Relaxed surfaces of YZrGa (I4/mmm)

Miller indices refer to the conventional cell with roughly a = 4.2 Å, c = 15.7 Å. A slab's termination, or an adsorbate's site, needn't be the most stable one. Unless it was free, the lattice is the bulk crystal's, which may come from another functional.

A (001) slab (2 Ga, 2 Y and 2 Zr atoms), relaxed in r2SCAN:
6
Lattice="4.2307 0 0 0 4.2307 0 0 0 20.9316" pbc="T T F"
Y 0 0 7.73
Ga 2.115 2.115 8.406
Zr 2.115 0 10.466
Zr 0 2.115 10.466
Ga 2.115 2.115 12.526
Y 0 0 13.202

A (001) slab with O added as an adsorbate (4 Ga, 1 O, 4 Y and 4 Zr atoms), relaxed in r2SCAN with the first 8 atoms held:
13
Lattice="4.2307 4.2307 0 -4.2307 4.2307 0 0 0 20.9316" pbc="T T F"
Y 0 0 6.48
Y 0 4.231 6.48
Ga -2.115 2.115 7.156
Ga 2.115 2.115 7.156
Zr 0 2.115 9.216
Zr -2.115 4.231 9.216
Zr 2.115 4.231 9.216
Zr 0 6.346 9.216
Ga -1.952 2.115 11.166
Ga 2.063 2.115 11.23
Y 0.147 4.517 12.041
Y 0.147 8.175 12.041
O 1.007 6.346 12.782

A (001) slab with O added as an adsorbate (4 Ga, 1 O, 4 Y and 4 Zr atoms), relaxed in r2SCAN with the first 8 atoms held:
13
Lattice="4.2307 4.2307 0 -4.2307 4.2307 0 0 0 20.9316" pbc="T T F"
Y 0 0 6.48
Y 0 4.231 6.48
Ga -2.115 2.115 7.156
Ga 2.115 2.115 7.156
Zr 0 2.115 9.216
Zr -2.115 4.231 9.216
Zr 2.115 4.231 9.216
Zr 0 6.346 9.216
Ga -1.983 6.344 11.107
Ga 1.983 6.344 11.107
Y 0 0.338 12.144
Y 0 3.884 12.145
O 0 2.111 13.2
